Relaxed surfaces of ZrTi5O12 (Cm)

Miller indices refer to the conventional cell with roughly a = 10.4 Å, b = 3.8 Å, c = 11.4 Å, beta = 111.4°. A slab's termination, or an adsorbate's site, needn't be the most stable one. Unless it was free, the lattice is the bulk crystal's, which may come from another functional.

A (001) slab (36 O, 15 Ti and 3 Zr atoms), relaxed in r2SCAN with the first 18 atoms held:
54
Lattice="-5.7362 5.2476 0 -5.7362 -5.2476 0 0 0 24.5033" pbc="T T F"
O -7.648 -1.116 9.998
O -3.824 -1.116 9.998
O -5.736 4.132 9.998
Ti -7.648 -3.027 10.634
Ti -3.824 -3.027 10.634
Ti -5.736 2.221 10.634
O -5.736 -3.411 10.796
O -7.648 1.837 10.796
O -3.824 1.837 10.796
O -9.56 0.392 11.384
O -5.736 0.392 11.384
O -1.912 0.392 11.384
Ti -7.648 -0.006 11.544
Ti -3.824 -0.006 11.544
Ti -5.736 5.241 11.544
O -7.648 -1.923 12.269
O -3.824 -1.923 12.269
O -5.736 3.324 12.269
O -7.648 -2.511 6.279
O -3.83 -2.511 6.279
O -5.738 2.738 6.28
O -5.737 -4.587 6.871
O -7.649 0.659 6.866
O -3.827 0.66 6.867
Ti -9.558 1.152 7.062
Ti -5.734 1.152 7.062
Ti -1.91 1.151 7.062
O -9.56 -0.72 7.817
O -5.737 -0.716 7.826
O -1.913 -0.721 7.814
Zr -7.649 -1.266 7.878
Zr -3.826 -1.265 7.878
Zr -5.737 3.981 7.879
O -7.647 -3.29 8.702
O -3.82 -3.29 8.702
O -5.734 1.959 8.702
O -5.733 -4.946 13.409
O -7.648 0.301 13.41
O -3.822 0.301 13.41
Ti -7.636 -1.652 14.289
Ti -3.814 -1.651 14.29
Ti -5.726 3.595 14.289
O -5.739 -2.029 14.384
O -7.651 3.217 14.385
O -3.827 3.217 14.386
Ti -5.737 -4.034 14.936
Ti -7.65 1.215 14.936
Ti -3.825 1.217 14.935
O -7.648 -3.486 15.071
O -3.826 -3.486 15.074
O -5.737 1.761 15.071
O -7.647 -0.41 15.724
O -3.823 -0.41 15.723
O -5.736 4.836 15.724

A (001) slab (36 O, 15 Ti and 3 Zr atoms), relaxed in r2SCAN with the first 18 atoms held:
54
Lattice="-5.7362 5.2476 0 -5.7362 -5.2476 0 0 0 24.5033" pbc="T T F"
O -7.648 -2.511 6.279
O -3.83 -2.511 6.279
O -5.738 2.738 6.28
O -5.737 -4.587 6.871
O -7.649 0.659 6.866
O -3.827 0.66 6.867
Ti -9.558 1.152 7.062
Ti -5.734 1.152 7.062
Ti -1.91 1.151 7.062
O -9.56 -0.72 7.817
O -5.737 -0.716 7.826
O -1.913 -0.721 7.814
Zr -7.649 -1.266 7.878
Zr -3.826 -1.265 7.878
Zr -5.737 3.981 7.879
O -7.647 -3.29 8.702
O -3.82 -3.29 8.702
O -5.734 1.959 8.702
O -7.65 -1.114 9.977
O -3.821 -1.114 9.977
O -5.736 4.134 9.977
Ti -7.647 -2.939 10.74
Ti -3.822 -2.939 10.739
Ti -5.735 2.309 10.739
O -5.735 -3.359 10.804
O -7.647 1.888 10.805
O -3.823 1.888 10.805
O -9.559 0.425 11.35
O -5.735 0.424 11.349
Ti -5.736 -5.244 11.446
Ti -7.648 0.003 11.446
Ti -3.824 0.003 11.446
O -1.911 0.426 11.35
O -7.647 -1.845 12.3
O -3.824 -1.845 12.3
O -5.735 3.403 12.3
O -5.736 -4.851 13.364
O -7.648 0.396 13.364
O -3.824 0.396 13.364
Ti -7.646 -1.488 14.333
Ti -3.822 -1.488 14.333
Ti -5.734 3.759 14.333
O -5.738 -1.878 14.402
O -7.65 3.37 14.401
O -3.826 3.37 14.401
Ti -5.738 -3.888 14.854
Ti -7.65 1.36 14.854
Ti -3.826 1.36 14.854
O -7.65 -3.355 15.019
O -3.826 -3.355 15.019
O -5.738 1.893 15.019
O -7.649 -0.241 15.718
O -3.825 -0.241 15.718
O -5.737 5.006 15.718

A (001) slab with H2O added as an adsorbate (2 H, 37 O, 15 Ti and 3 Zr atoms), relaxed in r2SCAN with the first 18 atoms held:
57
Lattice="-5.7362 5.2476 0 -5.7362 -5.2476 0 0 0 24.5033" pbc="T T F"
O -7.647 -0.41 6.279
O -3.823 -0.41 6.28
O -5.736 4.836 6.279
O -7.648 -3.486 6.932
O -3.826 -3.486 6.929
O -5.737 1.761 6.932
Ti -5.737 -4.034 7.067
Ti -7.65 1.215 7.067
Ti -3.825 1.217 7.068
O -5.739 -2.029 7.619
O -7.651 3.217 7.618
O -3.827 3.217 7.617
Ti -7.636 -1.652 7.714
Ti -3.814 -1.651 7.713
Ti -5.726 3.595 7.714
O -5.733 -4.946 8.594
O -7.648 0.301 8.593
O -3.822 0.301 8.593
O -7.656 -1.932 9.681
O -3.824 -1.921 9.723
O -5.731 3.316 9.682
Ti -3.825 -0.098 10.521
Ti -7.651 -0.04 10.518
Ti -5.735 5.205 10.519
O -5.73 0.362 10.609
O -1.918 0.361 10.61
O -9.56 0.347 10.651
O -5.734 -3.44 11.185
Ti -7.663 -3.009 11.211
O -7.65 1.807 11.186
O -3.824 1.827 11.176
Ti -5.72 2.24 11.214
Ti -3.825 -3.02 11.328
O -7.6 -1.182 11.988
O -3.824 -1.177 12.044
O -5.784 4.066 11.99
O -7.65 -3.349 13.238
O -5.726 1.9 13.237
O -3.826 -3.364 13.308
O -9.561 -0.763 14.003
Zr -7.653 -1.341 14.09
Zr -5.731 3.906 14.099
Zr -3.822 -1.414 14.177
O -5.724 -0.819 14.164
O -1.92 -0.812 14.159
Ti -5.711 1.075 14.838
Ti -1.934 1.078 14.842
Ti -9.555 1.008 15.017
O -5.77 -4.671 15.095
O -7.614 0.58 15.076
O -3.823 0.57 15.096
O -7.734 -2.575 15.69
O -5.663 2.665 15.689
O -3.816 -2.635 15.769
H -8.819 -0.982 16.801
O -9.544 -0.335 16.814
H -10.345 -0.879 16.868

A (001) slab with H2O added as an adsorbate (2 H, 37 O, 15 Ti and 3 Zr atoms), relaxed in r2SCAN with the first 18 atoms held:
57
Lattice="-5.7362 5.2476 0 -5.7362 -5.2476 0 0 0 24.5033" pbc="T T F"
O -7.648 -2.511 6.279
O -3.83 -2.511 6.279
O -5.738 2.738 6.28
O -5.737 -4.587 6.871
O -7.649 0.659 6.866
O -3.827 0.66 6.867
Ti -9.558 1.152 7.062
Ti -5.734 1.152 7.062
Ti -1.91 1.151 7.062
O -9.56 -0.72 7.817
O -5.737 -0.716 7.826
O -1.913 -0.721 7.814
Zr -7.649 -1.266 7.878
Zr -3.826 -1.265 7.878
Zr -5.737 3.981 7.879
O -7.647 -3.29 8.702
O -3.82 -3.29 8.702
O -5.734 1.959 8.702
O -7.645 -1.118 9.972
O -3.827 -1.117 9.972
O -5.737 4.138 9.991
Ti -7.642 -2.958 10.726
Ti -3.828 -2.956 10.729
Ti -5.734 2.318 10.729
O -5.735 -3.362 10.817
O -7.643 1.875 10.789
O -3.825 1.874 10.79
Ti -7.639 0.005 11.434
Ti -3.827 0.002 11.436
O -9.562 0.423 11.356
O -5.735 0.418 11.358
O -1.908 0.423 11.359
Ti -11.469 -0.002 11.503
O -7.669 -1.861 12.283
O -3.796 -1.863 12.283
O -5.733 3.388 12.302
O -5.732 -4.879 13.424
O -7.664 0.367 13.356
O -3.819 0.365 13.356
O -5.731 -1.943 14.296
Ti -7.646 -1.556 14.273
Ti -3.829 -1.556 14.286
Ti -5.737 3.737 14.331
O -7.638 3.308 14.39
O -3.829 3.315 14.391
Ti -7.63 1.302 14.857
Ti -3.84 1.305 14.854
Ti -5.739 -3.918 14.993
O -7.665 -3.393 15.025
O -5.735 1.838 15.03
O -3.804 -3.392 15.053
O -7.589 -0.33 15.705
O -3.867 -0.322 15.704
O -5.734 4.925 15.757
H -6.419 -2.112 16.938
O -5.764 -2.824 16.986
H -4.922 -2.37 17.113

A (001) slab with NH3 added as an adsorbate (3 H, 1 N, 36 O, 15 Ti and 3 Zr atoms), relaxed in r2SCAN with the first 18 atoms held:
58
Lattice="-5.7362 5.2476 0 -5.7362 -5.2476 0 0 0 24.5033" pbc="T T F"
O -7.647 -0.41 6.279
O -3.823 -0.41 6.28
O -5.736 4.836 6.279
O -7.648 -3.486 6.932
O -3.826 -3.486 6.929
O -5.737 1.761 6.932
Ti -5.737 -4.034 7.067
Ti -7.65 1.215 7.067
Ti -3.825 1.217 7.068
O -5.739 -2.029 7.619
O -7.651 3.217 7.618
O -3.827 3.217 7.617
Ti -7.636 -1.652 7.714
Ti -3.814 -1.651 7.713
Ti -5.726 3.595 7.714
O -5.733 -4.946 8.594
O -7.648 0.301 8.593
O -3.822 0.301 8.593
O -7.656 -1.925 9.677
O -3.826 -1.922 9.708
O -5.731 3.323 9.677
Ti -7.668 -0.109 10.533
Ti -5.719 5.139 10.533
Ti -3.825 -0.137 10.571
O -5.742 0.286 10.618
O -1.907 0.286 10.617
O -9.561 0.276 10.67
O -5.723 -3.461 11.085
O -7.663 1.787 11.083
O -3.825 1.781 11.111
Ti -7.648 -3.077 11.155
Ti -3.825 -3.021 11.239
Ti -5.738 2.17 11.155
O -7.642 -1.253 12.048
O -5.746 3.993 12.048
O -3.823 -1.24 12.092
O -7.584 -3.515 13.066
O -5.803 1.732 13.067
O -3.823 -3.434 13.184
Zr -7.64 -1.701 14.141
Zr -5.746 3.547 14.141
Zr -3.824 -1.71 14.428
O -3.824 0.388 14.392
O -5.737 -4.902 14.536
O -7.649 0.344 14.541
O -9.561 -1.305 14.586
Ti -9.561 0.67 14.605
Ti -5.732 0.714 14.573
Ti -1.917 0.713 14.571
O -5.759 -1.262 14.716
O -1.889 -1.262 14.718
O -7.681 -3.147 15.627
O -5.705 2.102 15.627
O -3.824 -3.302 15.777
N -3.827 -0.972 16.844
H -3.816 0.005 17.122
H -4.645 -1.413 17.246
H -3.025 -1.436 17.255

A (001) slab with NH3 added as an adsorbate (3 H, 1 N, 36 O, 15 Ti and 3 Zr atoms), relaxed in r2SCAN with the first 18 atoms held:
58
Lattice="-5.7362 5.2476 0 -5.7362 -5.2476 0 0 0 24.5033" pbc="T T F"
O -7.647 -0.41 6.279
O -3.823 -0.41 6.28
O -5.736 4.836 6.279
O -7.648 -3.486 6.932
O -3.826 -3.486 6.929
O -5.737 1.761 6.932
Ti -5.737 -4.034 7.067
Ti -7.65 1.215 7.067
Ti -3.825 1.217 7.068
O -5.739 -2.029 7.619
O -7.651 3.217 7.618
O -3.827 3.217 7.617
Ti -7.636 -1.652 7.714
Ti -3.814 -1.651 7.713
Ti -5.726 3.595 7.714
O -5.733 -4.946 8.594
O -7.648 0.301 8.593
O -3.822 0.301 8.593
O -7.648 -1.909 9.71
O -3.822 -1.944 9.686
O -5.74 3.294 9.677
Ti -7.652 -0.187 10.503
Ti -3.826 -0.068 10.524
Ti -5.743 5.231 10.509
O -9.549 0.339 10.608
O -5.749 0.326 10.622
O -1.915 0.309 10.65
O -5.73 -3.468 11.19
Ti -3.775 -3.036 11.203
O -7.64 1.831 11.189
O -3.842 1.778 11.179
Ti -5.763 2.213 11.168
Ti -7.668 -3.088 11.438
O -3.839 -1.212 12.015
O -5.711 4.049 11.998
O -7.676 -1.196 12.068
O -7.679 -3.415 13.24
O -3.79 -3.408 13.242
O -5.72 1.875 13.296
Zr -5.761 3.92 14.033
Zr -3.819 -1.412 14.115
O -5.758 -0.859 14.127
Zr -7.662 -1.557 14.176
O -1.935 -0.794 14.153
O -9.553 -0.944 14.268
Ti -5.774 0.934 14.8
Ti -9.525 1.003 14.837
O -5.687 -4.717 15.064
O -7.629 0.499 15.102
O -3.919 0.516 15.161
Ti -1.916 0.808 15.407
O -3.788 -2.673 15.687
O -7.586 -2.706 15.809
O -5.913 2.643 15.773
H -6.534 3.037 16.414
N -1.855 -0.225 17.042
H -2.728 -0.554 17.439
H -1.253 0.085 17.797

A (001) slab with NH3 added as an adsorbate (3 H, 1 N, 36 O, 15 Ti and 3 Zr atoms), relaxed in r2SCAN with the first 18 atoms held:
58
Lattice="-5.7362 5.2476 0 -5.7362 -5.2476 0 0 0 24.5033" pbc="T T F"
O -7.647 -0.41 6.279
O -3.823 -0.41 6.28
O -5.736 4.836 6.279
O -7.648 -3.486 6.932
O -3.826 -3.486 6.929
O -5.737 1.761 6.932
Ti -5.737 -4.034 7.067
Ti -7.65 1.215 7.067
Ti -3.825 1.217 7.068
O -5.739 -2.029 7.619
O -7.651 3.217 7.618
O -3.827 3.217 7.617
Ti -7.636 -1.652 7.714
Ti -3.814 -1.651 7.713
Ti -5.726 3.595 7.714
O -5.733 -4.946 8.594
O -7.648 0.301 8.593
O -3.822 0.301 8.593
O -7.649 -1.924 9.716
O -3.824 -1.931 9.684
O -5.738 3.316 9.682
Ti -7.65 -0.107 10.519
Ti -3.825 -0.052 10.523
Ti -5.737 5.199 10.521
O -5.742 0.349 10.615
O -1.912 0.344 10.641
O -9.555 0.35 10.616
O -5.735 -3.444 11.181
Ti -3.806 -3.013 11.211
O -7.648 1.822 11.159
O -3.825 1.804 11.178
Ti -5.753 2.233 11.207
Ti -7.649 -3.033 11.316
O -7.65 -1.187 12.04
O -3.846 -1.189 12.003
O -5.714 4.058 11.998
O -3.801 -3.372 13.224
O -5.752 1.875 13.224
O -7.652 -3.39 13.283
Zr -3.824 -1.383 14.119
O -1.914 -0.819 14.098
Zr -5.738 3.867 14.108
Zr -7.647 -1.446 14.163
O -9.55 -0.864 14.169
O -5.746 -0.855 14.158
Ti -9.536 1.035 14.817
Ti -5.763 1.038 14.818
Ti -1.913 0.984 15
O -5.697 -4.689 15.05
O -7.648 0.532 15.085
O -3.866 0.557 15.069
O -3.782 -2.643 15.691
O -5.804 2.614 15.689
O -7.643 -2.658 15.768
H -1.557 -1.087 16.873
N -1.864 -0.121 16.977
H -2.775 -0.133 17.419
H -1.211 0.346 17.596

A (001) slab with NH3 added as an adsorbate (3 H, 1 N, 36 O, 15 Ti and 3 Zr atoms), relaxed in r2SCAN with the first 18 atoms held:
58
Lattice="-5.7362 5.2476 0 -5.7362 -5.2476 0 0 0 24.5033" pbc="T T F"
O -7.648 -2.511 6.279
O -3.83 -2.511 6.279
O -5.738 2.738 6.28
O -5.737 -4.587 6.871
O -7.649 0.659 6.866
O -3.827 0.66 6.867
Ti -9.558 1.152 7.062
Ti -5.734 1.152 7.062
Ti -1.91 1.151 7.062
O -9.56 -0.72 7.817
O -5.737 -0.716 7.826
O -1.913 -0.721 7.814
Zr -7.649 -1.266 7.878
Zr -3.826 -1.265 7.878
Zr -5.737 3.981 7.879
O -7.647 -3.29 8.702
O -3.82 -3.29 8.702
O -5.734 1.959 8.702
O -7.649 -1.119 9.973
O -3.823 -1.119 9.972
O -5.736 4.14 9.989
Ti -7.642 -2.953 10.733
Ti -3.828 -2.955 10.729
Ti -5.735 2.324 10.732
O -5.734 -3.36 10.816
O -7.647 1.88 10.794
O -3.824 1.88 10.792
O -5.735 0.418 11.342
Ti -7.642 0.006 11.431
Ti -3.832 0.008 11.429
O -9.56 0.425 11.359
O -1.909 0.425 11.358
Ti -0.001 0 11.501
O -7.663 -1.857 12.291
O -3.808 -1.855 12.291
O -5.734 3.387 12.301
O -3.827 0.378 13.349
O -5.736 -4.879 13.415
O -7.633 0.372 13.35
O -5.737 -1.921 14.348
Ti -7.648 -1.528 14.294
Ti -3.81 -1.531 14.283
Ti -5.729 3.772 14.337
O -7.641 3.347 14.394
O -3.827 3.342 14.395
Ti -7.626 1.33 14.837
Ti -3.845 1.328 14.839
Ti -5.737 -3.876 14.977
O -7.671 -3.379 15.018
O -3.797 -3.377 15.002
O -5.734 1.865 15.032
O -7.625 -0.278 15.707
O -3.857 -0.285 15.705
O -5.731 4.949 15.758
H -5.384 -2.008 17.013
N -5.69 -2.976 17.067
H -6.606 -2.991 17.498
H -5.048 -3.485 17.662

A (001) slab (36 O, 15 Ti and 3 Zr atoms), relaxed in r2SCAN with the first 18 atoms held:
54
Lattice="-5.7362 5.2476 0 -5.7362 -5.2476 0 0 0 24.5033" pbc="T T F"
O -7.647 -0.41 6.279
O -3.823 -0.41 6.28
O -5.736 4.836 6.279
O -7.648 -3.486 6.932
O -3.826 -3.486 6.929
O -5.737 1.761 6.932
Ti -5.737 -4.034 7.067
Ti -7.65 1.215 7.067
Ti -3.825 1.217 7.068
O -5.739 -2.029 7.619
O -7.651 3.217 7.618
O -3.827 3.217 7.617
Ti -7.636 -1.652 7.714
Ti -3.814 -1.651 7.713
Ti -5.726 3.595 7.714
O -5.733 -4.946 8.594
O -7.648 0.301 8.593
O -3.822 0.301 8.593
O -7.65 -1.929 9.691
O -3.825 -1.928 9.692
O -5.738 3.319 9.692
Ti -7.65 -0.066 10.529
Ti -3.825 -0.067 10.529
Ti -5.738 5.18 10.529
O -9.561 0.346 10.625
O -5.737 0.346 10.624
O -1.912 0.346 10.624
O -5.737 -3.437 11.164
Ti -7.649 -3.011 11.228
Ti -3.825 -3.012 11.228
O -7.649 1.811 11.164
O -3.825 1.811 11.163
Ti -5.737 2.236 11.228
O -7.649 -1.195 12.017
O -3.825 -1.194 12.018
O -5.736 4.054 12.017
O -7.649 -3.396 13.231
O -3.825 -3.397 13.231
O -5.737 1.851 13.23
Zr -7.649 -1.426 14.156
Zr -3.825 -1.426 14.156
O -9.561 -0.88 14.152
O -5.737 -0.88 14.151
O -1.913 -0.88 14.152
Zr -5.736 3.822 14.155
Ti -9.561 1.003 14.829
Ti -5.737 1.003 14.829
Ti -1.913 1.003 14.83
O -5.737 -4.722 15.053
O -7.649 0.525 15.054
O -3.825 0.525 15.054
O -7.648 -2.692 15.701
O -3.826 -2.692 15.701
O -5.735 2.556 15.701
